Relaxed crystal structures

Sc2Ir5GaSi2 (P4/mbm), relaxed in r2SCAN:
{"group": "P4/mbm", "cell": {"a": 9.362, "c": 3.445}, "sites": [["Sc", "4g", 0.1731, 0.6731, 0], ["Ir", "2c", 0, 0.5, 0.5], ["Ir", "8j", 0.0698, 0.2072, 0.5], ["Ga", "2a", 0, 0, 0], ["Si", "4g", 0.3731, 0.8731, 0]]}

Y2ScIr5Si2 (P4/mbm), relaxed in r2SCAN:
{"group": "P4/mbm", "cell": {"a": 9.792, "c": 3.496}, "sites": [["Y", "4g", 0.1752, 0.6752, 0], ["Ir", "2c", 0, 0.5, 0.5], ["Ir", "8j", 0.0686, 0.2168, 0.5], ["Sc", "2a", 0, 0, 0], ["Si", "4g", 0.3766, 0.8766, 0]]}

Y2ScMg4Ir3 (P4/mbm), relaxed in r2SCAN:
{"group": "P4/mbm", "cell": {"a": 9.504, "c": 4.588}, "sites": [["Y", "4g", 0.1315, 0.6315, 0], ["Ir", "2c", 0, 0.5, 0.5], ["Mg", "8j", 0.0787, 0.2165, 0.5], ["Sc", "2a", 0, 0, 0], ["Ir", "4g", 0.3346, 0.8346, 0]]}

Sc2Zr5Ir3 (P4/mbm), relaxed in r2SCAN:
{"group": "P4/mbm", "cell": {"a": 11.135, "c": 3.396}, "sites": [["Sc", "4g", 0.1785, 0.6785, 0], ["Zr", "2c", 0, 0.5, 0.5], ["Zr", "8j", 0.0602, 0.1945, 0.5], ["Ir", "2a", 0, 0, 0], ["Ir", "4g", 0.3661, 0.8661, 0]]}

Sc2Hf5Ir3 (P4/mbm), relaxed in r2SCAN:
{"group": "P4/mbm", "cell": {"a": 11.117, "c": 3.326}, "sites": [["Sc", "4g", 0.1792, 0.6792, 0], ["Hf", "2c", 0, 0.5, 0.5], ["Hf", "8j", 0.0589, 0.1942, 0.5], ["Ir", "2a", 0, 0, 0], ["Ir", "4g", 0.3665, 0.8665, 0]]}

Sc2HfZr4Ir3 (P4/mbm), relaxed in r2SCAN:
{"group": "P4/mbm", "cell": {"a": 11.168, "c": 3.362}, "sites": [["Sc", "4g", 0.178, 0.678, 0], ["Hf", "2c", 0, 0.5, 0.5], ["Zr", "8j", 0.0593, 0.1951, 0.5], ["Ir", "2a", 0, 0, 0], ["Ir", "4g", 0.3672, 0.8672, 0]]}

YSc2Zr4Ir3 (P4/mbm), relaxed in r2SCAN:
{"group": "P4/mbm", "cell": {"a": 11.283, "c": 3.409}, "sites": [["Sc", "4g", 0.1863, 0.6863, 0], ["Y", "2c", 0, 0.5, 0.5], ["Zr", "8j", 0.0579, 0.1926, 0.5], ["Ir", "2a", 0, 0, 0], ["Ir", "4g", 0.3561, 0.8561, 0]]}

Sc2Zr4NbIr3 (P4/mbm), relaxed in r2SCAN:
{"group": "P4/mbm", "cell": {"a": 11.081, "c": 3.362}, "sites": [["Sc", "4g", 0.1715, 0.6715, 0], ["Nb", "2c", 0, 0.5, 0.5], ["Zr", "8j", 0.0639, 0.195, 0.5], ["Ir", "2a", 0, 0, 0], ["Ir", "4g", 0.3723, 0.8723, 0]]}

Sc2Zr4TiIr3 (P4/mbm), relaxed in r2SCAN:
{"group": "P4/mbm", "cell": {"a": 11.044, "c": 3.342}, "sites": [["Sc", "4g", 0.1734, 0.6734, 0], ["Ti", "2c", 0, 0.5, 0.5], ["Zr", "8j", 0.0605, 0.1971, 0.5], ["Ir", "2a", 0, 0, 0], ["Ir", "4g", 0.3752, 0.8752, 0]]}

PaSc2Zr4Ir3 (P4/mbm), relaxed in r2SCAN:
{"group": "P4/mbm", "cell": {"a": 11.095, "c": 3.514}, "sites": [["Sc", "4g", 0.1815, 0.6815, 0], ["Pa", "2c", 0, 0.5, 0.5], ["Zr", "8j", 0.0603, 0.1912, 0.5], ["Ir", "2a", 0, 0, 0], ["Ir", "4g", 0.3722, 0.8722, 0]]}

Th5Sc2Ir3 (P4/mbm), relaxed in r2SCAN:
{"group": "P4/mbm", "cell": {"a": 11.873, "c": 3.775}, "sites": [["Sc", "4g", 0.1813, 0.6813, 0], ["Th", "2c", 0, 0.5, 0.5], ["Th", "8j", 0.0612, 0.1951, 0.5], ["Ir", "2a", 0, 0, 0], ["Ir", "4g", 0.357, 0.857, 0]]}

Zr7Ir3 (P4/mbm), relaxed in r2SCAN:
{"group": "P4/mbm", "cell": {"a": 11.123, "c": 3.383}, "sites": [["Zr", "4g", 0.1806, 0.6806, 0], ["Zr", "2c", 0, 0.5, 0.5], ["Zr", "8j", 0.0544, 0.196, 0.5], ["Ir", "2a", 0, 0, 0], ["Ir", "4g", 0.3651, 0.8651, 0]]}

Sc2Zr4Ir3Al (P4/mbm), relaxed in r2SCAN:
{"group": "P4/mbm", "cell": {"a": 10.605, "c": 3.555}, "sites": [["Sc", "4g", 0.1759, 0.6759, 0], ["Al", "2c", 0, 0.5, 0.5], ["Zr", "8j", 0.0591, 0.2027, 0.5], ["Ir", "2a", 0, 0, 0], ["Ir", "4g", 0.3893, 0.8893, 0]]}
